Relaxed crystal structures

TlCrMo2O8 (Pnma), relaxed in r2SCAN+U:
{"group": "Pnma", "cell": {"a": 14.827, "b": 5.651, "c": 8.892}, "sites": [["Tl", "4c", 0.1163, 0.25, 0.0687], ["Cr", "4c", 0.3757, 0.25, 0.1778], ["Mo", "4c", 0.22, 0.25, 0.491], ["Mo", "4c", 0.4737, 0.25, 0.7967], ["O", "4c", 0.1295, 0.25, 0.3702], ["O", "4c", 0.3185, 0.25, 0.3772], ["O", "4c", 0.3817, 0.25, 0.6763], ["O", "4c", 0.4378, 0.25, 0.9855], ["O", "8d", 0.0405, 0.5033, 0.7482], ["O", "8d", 0.2114, 0.5123, 0.6034]]}

TlCr3O8 (C2/m), relaxed in r2SCAN+U:
{"group": "C2/m", "cell": {"a": 8.617, "b": 5.456, "c": 7.805, "beta": 95.64}, "sites": [["Tl", "2c", 0, 0, 0.5], ["Cr", "2a", 0, 0, 0], ["Cr", "4i", 0.3751, 0, 0.2003], ["O", "4i", 0.2245, 0, 0.0555], ["O", "4i", 0.3235, 0, 0.3917], ["O", "8j", 0.482, 0.251, 0.1772]]}

Cr3O7 (Immm), relaxed in r2SCAN+U:
{"group": "Immm", "cell": {"a": 6.277, "b": 2.847, "c": 24.015}, "sites": [["Cr", "2a", 0, 0, 0], ["Cr", "2c", 0.5, 0.5, 0], ["Cr", "4j", 0, 0.5, 0.1335], ["Cr", "4j", 0.5, 0, 0.1442], ["O", "4f", 0.196, 0.5, 0], ["O", "4i", 0, 0, 0.0782], ["O", "4j", 0.5, 0, 0.0501], ["O", "4i", 0, 0, 0.1774], ["O", "8m", 0.3074, 0.5, 0.1309], ["O", "4j", 0.5, 0, 0.2089]]}

Tl4Cr8O25 (Cm), relaxed in r2SCAN+U:
{"group": "Cm", "cell": {"a": 26.796, "b": 5.483, "c": 7.981, "beta": 89.97}, "sites": [["Tl", "2a", 0.331, 0, 0.998], ["Tl", "2a", 0.0066, 0, 0.4606], ["Tl", "2a", 0.6526, 0, 0.4162], ["Tl", "2a", 0.3536, 0, 0.4922], ["Cr", "2a", 0.0031, 0, 0.9626], ["Cr", "2a", 0.6738, 0, 0.9037], ["Cr", "2a", 0.8884, 0, 0.7834], ["Cr", "2a", 0.7953, 0, 0.2866], ["Cr", "2a", 0.4657, 0, 0.1783], ["Cr", "2a", 0.5444, 0, 0.7476], ["Cr", "2a", 0.1251, 0, 0.1055], ["Cr", "2a", 0.2105, 0, 0.7124], ["O", "4b", 0.999, 0.2479, 0.1373], ["O", "4b", 0.0111, 0.2502, 0.7895], ["O", "4b", 0.1575, 0.2559, 0.0665], ["O", "4b", 0.1746, 0.2541, 0.7322], ["O", "4b", 0.3218, 0.2506, 0.2029], ["O", "4b", 0.3524, 0.2543, 0.8001], ["O", "2a", 0.4156, 0, 0.0668], ["O", "2a", 0.4527, 0, 0.3752], ["O", "2a", 0.5968, 0, 0.8524], ["O", "2a", 0.5558, 0, 0.5498], ["O", "2a", 0.731, 0, 0.9308], ["O", "2a", 0.0755, 0, 0.9894], ["O", "2a", 0.111, 0, 0.3001], ["O", "2a", 0.2533, 0, 0.8543], ["O", "2a", 0.2335, 0, 0.5296], ["O", "2a", 0.9315, 0, 0.9309], ["O", "2a", 0.9132, 0, 0.6016], ["O", "2a", 0.7361, 0, 0.2591], ["O", "2a", 0.8073, 0, 0.4829]]}

Tl4Cr8O25 (P1), relaxed in r2SCAN+U:
{"group": "P1", "cell": {"a": 5.402, "b": 8.083, "c": 13.662, "alpha": 90.74, "beta": 100.87, "gamma": 90.23}, "sites": [["Tl", "1a", 0, 0, 0], ["Tl", "1a", 0.0437, 0.5012, 0.0495], ["Tl", "1a", 0.2607, 0.5586, 0.6534], ["Tl", "1a", 0.6612, 0.513, 0.3582], ["Cr", "1a", 0.124, 0.7877, 0.2643], ["Cr", "1a", 0.1971, 0.2255, 0.4307], ["Cr", "1a", 0.3039, 0.0697, 0.686], ["Cr", "1a", 0.4429, 0.7346, 0.9295], ["Cr", "1a", 0.5654, 0.2009, 0.1199], ["Cr", "1a", 0.6562, 0.0139, 0.343], ["Cr", "1a", 0.7695, 0.8701, 0.5879], ["Cr", "1a", 0.8289, 0.2729, 0.7549], ["O", "1a", 0.0244, 0.2161, 0.6774], ["O", "1a", 0.0741, 0.8892, 0.645], ["O", "1a", 0.084, 0.8721, 0.1554], ["O", "1a", 0.1076, 0.5891, 0.2513], ["O", "1a", 0.1392, 0.7851, 0.9351], ["O", "1a", 0.2187, 0.4194, 0.4586], ["O", "1a", 0.2453, 0.1159, 0.5318], ["O", "1a", 0.3133, 0.1763, 0.0297], ["O", "1a", 0.3365, 0.0427, 0.7997], ["O", "1a", 0.4094, 0.8355, 0.3295], ["O", "1a", 0.4121, 0.1822, 0.3614], ["O", "1a", 0.4741, 0.7072, 0.8162], ["O", "1a", 0.504, 0.5633, 0.9879], ["O", "1a", 0.5229, 0.2581, 0.6944], ["O", "1a", 0.5426, 0.3748, 0.1737], ["O", "1a", 0.5703, 0.9335, 0.6604], ["O", "1a", 0.5859, 0.0503, 0.2011], ["O", "1a", 0.6335, 0.883, 0.9856], ["O", "1a", 0.7221, 0.678, 0.5628], ["O", "1a", 0.7249, 0.9777, 0.4869], ["O", "1a", 0.8261, 0.2067, 0.0709], ["O", "1a", 0.8752, 0.1584, 0.8519], ["O", "1a", 0.8868, 0.4614, 0.7842], ["O", "1a", 0.9045, 0.847, 0.3279], ["O", "1a", 0.909, 0.1905, 0.3638]]}

Tl3Cr(O2)4 (I-42m), relaxed in r2SCAN+U:
{"group": "I-42m", "cell": {"a": 6.945, "c": 7.758}, "sites": [["Cr", "2a", 0, 0, 0], ["Tl", "2b", 0, 0, 0.5], ["Tl", "4d", 0, 0.5, 0.25], ["O", "8i", 0.1316, 0.1316, 0.1748], ["O", "8i", 0.1978, 0.1978, 0.0103]]}

Tl4Cr8O25 (Cm), relaxed in r2SCAN+U:
{"group": "Cm", "cell": {"a": 25.81, "b": 5.513, "c": 8.214, "beta": 94.01}, "sites": [["Tl", "2a", 0, 0, 0], ["Tl", "2a", -0.0154, 0, 0.4975], ["Tl", "2a", 0.6858, 0, 0.4744], ["Tl", "2a", 0.3357, 0, 0.5409], ["Cr", "2a", 0.3269, 0, 0.01], ["Cr", "2a", 0.6774, 0, -0.026], ["Cr", "2a", 0.4513, 0, 0.2205], ["Cr", "2a", 0.551, 0, 0.788], ["Cr", "2a", 0.1393, 0, 0.1782], ["Cr", "2a", 0.2061, 0, 0.784], ["Cr", "2a", 0.8701, 0, 0.8254], ["Cr", "2a", 0.8261, 0, 0.2699], ["O", "4b", 0.989, 0.2592, 0.1983], ["O", "4b", 0.0132, 0.256, 0.8023], ["O", "4b", 0.1716, 0.2585, 0.1395], ["O", "4b", 0.1704, 0.252, 0.804], ["O", "4b", 0.3112, 0.2483, 0.1629], ["O", "4b", 0.3353, 0.2461, 0.8379], ["O", "2a", 0.4006, 0, 0.0858], ["O", "2a", 0.4354, 0, 0.4055], ["O", "2a", 0.5983, 0, 0.9346], ["O", "2a", 0.5732, 0, 0.6131], ["O", "2a", 0.7375, 0, -0.0268], ["O", "2a", 0.086, 0, 0.0642], ["O", "2a", 0.129, 0, 0.3664], ["O", "2a", 0.2529, 0, 0.9255], ["O", "2a", 0.2278, 0, 0.6057], ["O", "2a", 0.9144, 0, 0.9757], ["O", "2a", 0.8961, 0, 0.6544], ["O", "2a", 0.7933, 0, 0.4331], ["O", "2a", 0.8868, 0, 0.3212]]}

Tl4Cr8O25 (Cm), relaxed in r2SCAN+U:
{"group": "Cm", "cell": {"a": 26.818, "b": 5.502, "c": 7.949, "beta": 96.79}, "sites": [["Tl", "2a", 0, 0, 0], ["Tl", "2a", 0.0236, 0, 0.4981], ["Tl", "2a", 0.6751, 0, 0.5134], ["Tl", "2a", 0.3291, 0, 0.5143], ["Cr", "2a", 0.6701, 0, 0.009], ["Cr", "2a", 0.3298, 0, 0.0191], ["Cr", "2a", 0.4524, 0, 0.2308], ["Cr", "2a", 0.5518, 0, 0.7925], ["Cr", "2a", 0.1346, 0, 0.218], ["Cr", "2a", 0.21, 0, 0.8184], ["Cr", "2a", 0.7907, 0, 0.2102], ["Cr", "2a", 0.8651, 0, 0.8088], ["O", "4b", 0.99, 0.2629, 0.202], ["O", "4b", 0.0157, 0.2555, 0.7999], ["O", "4b", 0.1668, 0.2513, 0.1839], ["O", "4b", 0.1755, 0.2501, 0.8356], ["O", "4b", 0.325, 0.2494, 0.1921], ["O", "4b", 0.3334, 0.2471, 0.8449], ["O", "4b", 0.4358, 0.1306, 0.4269], ["O", "2a", 0.4044, 0, 0.0871], ["O", "2a", 0.5972, 0, 0.9513], ["O", "2a", 0.5732, 0, 0.6128], ["O", "2a", 0.0823, 0, 0.0925], ["O", "2a", 0.1242, 0, 0.4133], ["O", "2a", 0.2576, 0, 0.9679], ["O", "2a", 0.2284, 0, 0.6345], ["O", "2a", 0.7429, 0, 0.0619], ["O", "2a", 0.7724, 0, 0.3945], ["O", "2a", 0.918, 0, 0.9329], ["O", "2a", 0.8737, 0, 0.6141]]}

Tl4Cr8O25 (P1), relaxed in r2SCAN+U:
{"group": "P1", "cell": {"a": 5.409, "b": 9.522, "c": 13.684, "alpha": 61.45, "beta": 100.74, "gamma": 106.61}, "sites": [["Tl", "1a", 0, 0, 0], ["Tl", "1a", 0.8506, 0.5046, 0.2046], ["Tl", "1a", 0.2542, 0.4873, 0.8448], ["Tl", "1a", 0.505, 0.5475, 0.4964], ["Cr", "1a", 0.0702, 0.8018, 0.3263], ["Cr", "1a", 0.3031, 0.221, 0.3726], ["Cr", "1a", 0.3484, 0.0515, 0.6697], ["Cr", "1a", 0.3471, 0.7332, 0.0138], ["Cr", "1a", 0.6523, 0.2118, 0.0495], ["Cr", "1a", 0.6875, 0.0268, 0.3387], ["Cr", "1a", 0.7485, 0.8574, 0.6332], ["Cr", "1a", 0.9435, 0.2597, 0.6694], ["O", "1a", 0.129, 0.2046, 0.6136], ["O", "1a", 0.0558, 0.8769, 0.687], ["O", "1a", 0.0611, 0.8802, 0.1915], ["O", "1a", 1.0024, 0.6043, 0.3799], ["O", "1a", 0.066, 0.7914, -0.0019], ["O", "1a", 0.3845, 0.4047, 0.3581], ["O", "1a", 0.3023, 0.0914, 0.5045], ["O", "1a", 0.3906, 0.17, 0.9739], ["O", "1a", 0.3802, 0.0343, 0.7896], ["O", "1a", 0.3664, 0.8603, 0.3753], ["O", "1a", 0.5187, 0.1982, 0.3111], ["O", "1a", 0.3798, 0.7108, 0.9082], ["O", "1a", 0.3263, 0.558, 0.1219], ["O", "1a", 0.6357, 0.2376, 0.6147], ["O", "1a", 0.6822, 0.3932, 0.0329], ["O", "1a", 0.5671, 0.9154, 0.6875], ["O", "1a", 0.6319, 0.0779, 0.1819], ["O", "1a", 0.5955, 0.8691, 0.0335], ["O", "1a", 0.634, 0.668, 0.6644], ["O", "1a", 0.7442, 0.9694, 0.4988], ["O", "1a", 0.913, 0.2125, -0.0014], ["O", "1a", 0.9502, 0.1512, 0.8028], ["O", "1a", 0.0534, 0.4496, 0.6383], ["O", "1a", 0.8558, 0.8543, 0.3682], ["O", "1a", 1.0096, 0.1926, 0.3099]]}
